Relaxed structures from a DFT study of a W vacancy in a stack of monoclinic HfO2(010) between W(110) electrodes with 5.6 more O per nm²

They can include metastable forms and reference structures, such as a clean host or a free molecule. Learned potentials proposed many of the starting structures, and made any amorphous part.

A periodic cell (Hf56O124W74), relaxed in r2SCAN:
254
Lattice="10.59 0 0 -1.6816 10.0883 0 -0.566 0.2273 30.3975" pbc="T T T"
W 2.488 0.89 0.05
W 2.938 6.189 0.001
W 5.634 6.874 0.012
W 10.44 0.084 0.135
W 2.649 3.513 0.07
W 0.225 5.496 0.093
W 3.034 8.832 0.078
W 6.357 0.469 2.166
W 9.064 1.135 2.216
W 3.927 2.477 2.244
W 6.618 3.149 2.17
W 9.317 3.816 2.21
W 1.424 4.49 2.245
W 4.152 5.169 2.212
W 6.849 5.844 2.163
W -1.047 6.528 2.205
W 1.66 7.174 2.244
W 4.41 7.874 2.166
W 7.113 8.535 2.18
W 1.961 9.873 2.208
W 1.186 1.817 2.268
W -0.758 9.206 2.255
W 5.124 1.467 4.436
W 7.819 2.134 4.438
W -0.067 2.815 4.436
W 5.385 4.154 4.428
W 8.082 4.825 4.448
W 2.918 6.17 4.415
W 5.634 6.847 4.423
W 8.333 7.509 4.442
W 0.456 8.198 4.447
W 3.177 8.869 4.438
W 5.885 9.538 4.443
W 10.272 0.116 4.459
W 2.402 0.797 4.464
W 2.668 3.474 4.461
W 0.196 5.497 4.477
W 1.164 1.807 6.644
W 1.374 4.474 6.648
W 4.119 5.141 6.619
W 4.396 7.845 6.647
W 9.082 1.112 6.668
W 3.887 2.466 6.735
W 6.567 3.127 6.678
W 9.289 3.813 6.721
W 6.835 5.814 6.672
W -1.051 6.488 6.733
W 1.674 7.188 6.655
W 7.102 8.503 6.716
W -0.78 9.164 6.699
W 2.002 9.897 6.676
W 6.336 0.431 6.759
W 2.788 6.133 8.716
W 10.343 0.134 8.845
W 2.31 0.765 8.812
W 7.823 2.042 8.789
W 5.236 4.199 8.838
W 5.459 6.778 8.804
W 0.584 8.239 8.767
W 2.553 3.465 8.886
W 7.949 4.791 8.903
W 5.896 9.532 8.856
W -0.084 2.793 8.967
W 0.182 5.446 8.969
W 8.218 7.415 8.996
W 3.193 8.794 8.972
O 6.819 3.39 10.088
O -0.493 7.137 10.165
O 4.925 8.302 10.225
O 9.557 4.358 10.391
O 7.911 8.947 10.408
O 7.804 0.857 10.579
O 5.2 0.904 10.733
O -0.222 1.464 10.677
O 4.916 5.624 10.701
O 1.887 5.856 10.661
O 7.673 6.242 10.725
O 2.092 8.515 10.732
O 2.505 0.714 10.8
O 3.21 3.342 10.803
Hf 1.491 2.233 11.606
Hf 6.562 2.017 11.675
Hf 5.998 7.157 11.677
Hf 0.812 7.26 11.781
Hf 9.363 0.11 12.031
Hf 3.302 5.01 12.011
Hf 8.529 4.967 12.125
Hf 2.327 10.141 12.085
O 6.872 3.887 12.69
O 1.543 3.952 12.723
O 6.055 8.963 12.68
O 0.685 8.938 12.846
O -0.633 6.274 12.991
O 0.189 1.306 13.139
O 4.68 6.369 13.109
O 2.805 1.377 13.245
O 8.076 1.363 13.151
O 7.292 6.337 13.245
O 2.042 6.361 13.221
O 5.452 1.297 13.251
O 9.476 3.84 13.52
O 4.178 3.888 13.51
O 3.347 8.907 13.476
O 8.596 8.947 13.454
Hf 0.592 4.916 14.226
Hf 5.877 4.93 14.228
Hf 5.036 9.949 14.206
Hf -0.292 10.032 14.239
Hf 4.104 2.184 14.71
Hf 9.405 2.161 14.686
Hf 3.294 7.236 14.68
Hf 8.563 7.27 14.672
O 0.56 3.205 15.332
O 5.859 3.224 15.338
O -0.309 8.275 15.328
O 5.029 8.257 15.325
O 2.678 0.781 15.726
O 7.978 0.771 15.681
O -0.816 5.828 15.728
O 1.84 5.821 15.703
O 7.134 5.821 15.719
O 0.025 0.772 15.792
O 5.332 0.77 15.805
O 4.496 5.816 15.765
O 2.356 8.271 16.143
O 7.646 8.271 16.143
O 3.191 3.233 16.171
O 8.497 3.215 16.152
Hf 6.753 2.15 16.833
Hf 0.613 7.206 16.816
Hf 5.916 7.189 16.84
Hf 1.457 2.159 16.851
Hf 8.49 4.957 17.248
Hf 3.195 4.964 17.265
Hf 2.358 10 17.267
Hf 7.647 9.998 17.275
O 1.451 3.907 17.914
O 6.75 3.9 17.913
O 0.607 8.943 17.912
O 5.904 8.944 17.913
O 0.165 1.286 18.304
O 5.466 1.295 18.308
O -0.682 6.333 18.269
O 4.62 6.337 18.29
O 2.813 1.297 18.369
O 8.108 1.291 18.369
O 7.267 6.341 18.369
O 1.969 6.351 18.356
O 9.38 3.894 18.744
O 4.094 3.9 18.751
O 3.255 8.946 18.755
O 8.536 8.94 18.759
Hf 0.528 4.936 19.41
Hf 5.833 4.932 19.421
Hf -0.3 9.98 19.421
Hf 4.996 9.988 19.425
Hf 4.085 2.159 19.859
Hf 9.378 2.166 19.871
Hf 3.242 7.21 19.854
Hf 8.536 7.206 19.865
O 0.522 3.197 20.499
O 5.818 3.204 20.521
O -0.312 8.245 20.503
O 4.99 8.253 20.512
O 2.658 0.748 20.873
O 7.952 0.757 20.899
O 1.809 5.815 20.852
O 7.102 5.822 20.882
O 0.004 0.766 20.996
O 5.306 0.768 20.982
O -0.835 5.807 20.952
O 4.462 5.818 20.956
O 3.145 3.199 21.307
O 8.446 3.206 21.328
O 2.329 8.254 21.336
O 7.639 8.253 21.367
Hf 1.428 2.127 22.018
Hf 6.726 2.14 22.031
Hf 0.597 7.181 22.003
Hf 5.895 7.209 22.02
Hf 3.171 4.939 22.41
Hf 8.465 4.948 22.446
Hf 2.349 9.983 22.454
Hf 7.623 9.984 22.485
O 1.434 3.876 23.062
O 6.733 3.879 23.108
O 0.592 8.914 23.126
O 5.882 8.933 23.143
O 0.14 1.241 23.548
O 2.792 1.281 23.485
O 5.444 1.271 23.521
O -0.703 6.343 23.468
O 1.966 6.335 23.482
O 4.61 6.347 23.478
O 8.076 1.274 23.567
O 7.255 6.336 23.555
O 4.093 3.895 23.854
O 9.357 3.862 23.874
O 3.246 8.921 23.939
O 8.494 8.915 24.002
Hf 0.514 4.927 24.536
Hf 5.825 4.956 24.566
Hf -0.336 9.905 24.591
Hf 4.951 9.946 24.653
Hf 3.987 2.189 25.009
Hf 3.263 7.164 25.037
Hf 9.283 2.162 25.078
Hf 8.525 7.179 25.124
O 0.397 3.218 25.639
O 5.634 3.313 25.752
O 4.944 8.242 25.813
O -0.381 8.266 25.84
O 1.859 5.77 25.931
O 2.54 0.782 25.956
O 7.143 5.772 26.05
O 7.821 0.778 26.105
O -0.797 5.775 26.069
O 4.497 5.802 26.133
O 5.174 0.894 26.291
O 2.947 3.225 26.35
O 8.203 3.26 26.366
O 2.265 8.311 26.399
O -0.197 0.862 26.495
O 7.496 8.264 26.58
Hf 0.765 7.006 27.147
Hf 6.566 2.338 27.248
Hf 5.954 6.981 27.218
Hf 1.225 2.335 27.282
Hf 2.027 10.004 27.445
Hf 3.481 4.712 27.696
Hf 8.841 4.767 27.709
Hf 7.356 9.964 27.667
O -0.53 3.155 28.29
O 2.414 6.343 28.405
O 2.293 1.035 28.453
O 1.904 3.783 28.499
O -0.25 5.934 28.493
O 7.473 1.038 28.638
O 4.782 3.039 28.554
O 7.645 6.332 28.642
O 1 8.563 28.619
O 7.285 3.703 28.707
O 5.05 5.77 28.693
O 5.791 8.422 28.74
O -1.839 9.018 29.014
O 3.369 10.231 29.039
W -0.548 2.977 30.279
W 7.837 7.66 30.343
W -0.135 8.466 30.334
W 5.392 9.805 30.289
W 4.591 1.766 30.363
W 7.406 2.341 30.388
W 4.8 4.379 30.361
W 7.563 5.031 30.373

A periodic cell (Hf56O124W74), relaxed in r2SCAN:
254
Lattice="10.59 0 0 -1.6816 10.0883 0 -0.566 0.2273 30.3975" pbc="T T T"
W 5.735 6.86 0.009
W 10.53 0.064 0.132
W 2.582 0.884 0.053
W 2.748 3.506 0.075
W 0.339 5.486 0.094
W 3.132 8.822 0.074
W 6.467 0.448 2.157
W 9.178 1.121 2.215
W 4.041 2.466 2.248
W 6.723 3.135 2.165
W 9.435 3.807 2.206
W 4.263 5.16 2.22
W 6.959 5.832 2.17
W -0.923 6.511 2.211
W 4.521 7.857 2.171
W 7.228 8.515 2.183
W 2.076 9.859 2.214
W 1.305 1.807 2.264
W 1.548 4.483 2.255
W 1.782 7.163 2.255
W -0.641 9.191 2.254
W 10.411 0.099 4.446
W 5.251 1.447 4.432
W 7.95 2.12 4.411
W 0.073 2.801 4.431
W 5.507 4.146 4.432
W 8.206 4.813 4.434
W 5.751 6.833 4.446
W 8.46 7.495 4.439
W 6.003 9.518 4.441
W 2.539 0.774 4.455
W 2.799 3.466 4.468
W 0.331 5.491 4.485
W 3.053 6.156 4.46
W 0.603 8.178 4.461
W 3.311 8.849 4.458
W 9.196 1.08 6.634
W 1.3 1.8 6.628
W 6.722 3.086 6.631
W 6.475 0.41 6.741
W 4.026 2.465 6.708
W 9.432 3.811 6.665
W 1.535 4.491 6.683
W 4.262 5.143 6.693
W 6.974 5.796 6.677
W -0.909 6.479 6.724
W 1.821 7.177 6.726
W 4.52 7.82 6.742
W 7.234 8.469 6.69
W -0.638 9.155 6.679
W 2.144 9.882 6.683
W -0.116 0.11 8.797
W 2.454 0.777 8.805
W 8.036 2.053 8.751
W 0.078 2.753 8.82
W 5.618 3.974 8.823
W 0.703 8.256 8.802
W 2.661 3.437 8.872
W 8.203 4.616 8.867
W 2.964 6.133 8.939
W 5.638 6.637 8.929
W 8.304 7.443 8.931
W 6.077 9.463 8.881
W 0.291 5.411 9.024
W 3.29 8.915 9.055
O -0.547 7.235 10.126
O 5.084 8.302 10.199
O 7.838 9.041 10.265
O 7.764 0.913 10.467
O 5.258 3.164 10.469
O 9.526 4.744 10.531
O 5.237 0.382 10.636
O -0.236 1.458 10.618
O 1.672 5.817 10.645
O 4.361 5.987 10.645
O 7.23 6.456 10.64
O 1.966 8.427 10.736
O 2.515 0.771 10.798
O 2.899 3.415 10.856
Hf 6.381 1.998 11.507
Hf 1.394 2.235 11.61
Hf 0.635 7.245 11.798
Hf 5.712 7.219 11.833
Hf 9.271 0.162 12.001
Hf 3.1 4.986 12.079
Hf 8.321 5.022 12.095
Hf 2.222 10.054 12.082
O 6.71 3.883 12.618
O 5.949 9.019 12.661
O 1.366 3.941 12.78
O 0.566 8.935 12.844
O -0.809 6.328 13.025
O 0.062 1.328 13.127
O 5.314 1.277 13.132
O 7.986 1.365 13.133
O 4.52 6.289 13.193
O 1.889 6.365 13.233
O 7.121 6.366 13.243
O 2.673 1.352 13.252
O 8.479 8.963 13.413
O 4.037 3.863 13.53
O 9.274 3.902 13.522
O 3.267 8.856 13.464
Hf 0.42 4.936 14.245
Hf 5.77 4.875 14.225
Hf -0.418 10.043 14.239
Hf 4.916 9.989 14.198
Hf 3.979 2.16 14.689
Hf 9.268 2.182 14.655
Hf 3.18 7.218 14.709
Hf 8.449 7.276 14.652
O 0.42 3.222 15.333
O 5.761 3.18 15.313
O -0.424 8.285 15.325
O 4.933 8.259 15.303
O 2.564 0.774 15.73
O 7.867 0.779 15.669
O 1.722 5.821 15.709
O 7.028 5.812 15.704
O -0.936 5.85 15.744
O -0.091 0.784 15.773
O 5.223 0.75 15.761
O 4.393 5.808 15.788
O 2.252 8.275 16.148
O 7.542 8.278 16.131
O 3.09 3.223 16.158
O 8.388 3.218 16.154
Hf 6.661 2.149 16.832
Hf 1.349 2.167 16.836
Hf 0.509 7.215 16.818
Hf 5.82 7.19 16.824
Hf 3.103 4.954 17.271
Hf 8.394 4.956 17.252
Hf 2.263 10.002 17.268
Hf 7.558 9.997 17.268
O 1.361 3.905 17.91
O 6.653 3.901 17.901
O 0.523 8.948 17.914
O 5.816 8.947 17.901
O 0.082 1.285 18.295
O 5.38 1.289 18.287
O -0.762 6.335 18.276
O 4.538 6.34 18.294
O 2.726 1.304 18.367
O 8.025 1.294 18.363
O 7.184 6.345 18.361
O 1.886 6.352 18.353
O 4.016 3.899 18.748
O 9.299 3.897 18.744
O 8.46 8.943 18.75
O 3.176 8.948 18.752
Hf 0.456 4.94 19.415
Hf 5.76 4.94 19.423
Hf -0.375 9.99 19.424
Hf 4.924 9.987 19.424
Hf 3.177 7.208 19.845
Hf 4.018 2.156 19.853
Hf 9.314 2.164 19.864
Hf 8.473 7.207 19.857
O 0.463 3.197 20.495
O 5.761 3.203 20.511
O -0.372 8.25 20.5
O 4.932 8.255 20.506
O 1.755 5.816 20.848
O 2.603 0.75 20.87
O 7.898 0.758 20.891
O 7.05 5.824 20.874
O -0.051 0.77 20.992
O 5.25 0.771 20.972
O -0.888 5.813 20.952
O 4.408 5.821 20.952
O 3.096 3.202 21.302
O 8.399 3.207 21.325
O 2.278 8.259 21.332
O 7.591 8.258 21.362
Hf 1.385 2.131 22.015
Hf 6.683 2.144 22.021
Hf 0.554 7.191 21.998
Hf 5.853 7.216 22.013
Hf 3.135 4.939 22.41
Hf 8.429 4.945 22.447
Hf 2.312 9.982 22.458
Hf 7.588 9.982 22.49
O 1.402 3.88 23.058
O 6.702 3.88 23.101
O 0.559 8.92 23.13
O 5.852 8.937 23.138
O 0.113 1.244 23.545
O 2.764 1.291 23.482
O 5.418 1.273 23.513
O -0.729 6.346 23.47
O 1.94 6.341 23.471
O 4.586 6.346 23.472
O 7.23 6.34 23.544
O 8.048 1.28 23.566
O 4.074 3.898 23.851
O 9.334 3.866 23.875
O 3.229 8.926 23.933
O 8.474 8.919 24.003
Hf 0.497 4.935 24.535
Hf 5.811 4.962 24.566
Hf -0.357 9.916 24.606
Hf 4.937 9.957 24.661
Hf 3.992 2.188 24.997
Hf 3.257 7.164 25.025
Hf 9.283 2.16 25.072
Hf 8.522 7.174 25.115
O 0.398 3.223 25.637
O 5.646 3.311 25.752
O 4.95 8.24 25.798
O -0.377 8.265 25.837
O 2.562 0.784 25.949
O 1.852 5.78 25.913
O 7.139 5.78 26.031
O 7.847 0.769 26.104
O -0.798 5.781 26.076
O 4.495 5.806 26.13
O 5.199 0.889 26.273
O 2.964 3.233 26.345
O 8.221 3.259 26.378
O 2.277 8.314 26.392
O -0.162 0.85 26.47
O 7.513 8.261 26.581
Hf 0.785 7.01 27.142
Hf 5.967 6.99 27.206
Hf 1.259 2.336 27.269
Hf 6.591 2.333 27.252
Hf 2.055 10.006 27.442
Hf 3.534 4.697 27.704
Hf 8.893 4.749 27.723
Hf 7.402 9.956 27.668
O -0.475 3.135 28.292
O 2.314 1.023 28.444
O 2.475 6.333 28.396
O 4.845 3.02 28.546
O 1.965 3.759 28.509
O -0.171 5.893 28.491
O 7.531 1.036 28.638
O 7.717 6.323 28.649
O 1.063 8.551 28.617
O 7.342 3.689 28.724
O 5.119 5.752 28.684
O 5.814 8.428 28.717
O -1.763 9.011 29.01
O 3.409 10.242 29.018
W -0.462 2.961 30.289
W -0.031 8.451 30.345
W 5.517 9.784 30.298
W 4.667 1.754 30.356
W 7.507 2.326 30.386
W 4.892 4.373 30.358
W 7.654 5.022 30.384
W 2.471 6.406 30.388
W 7.943 7.643 30.357
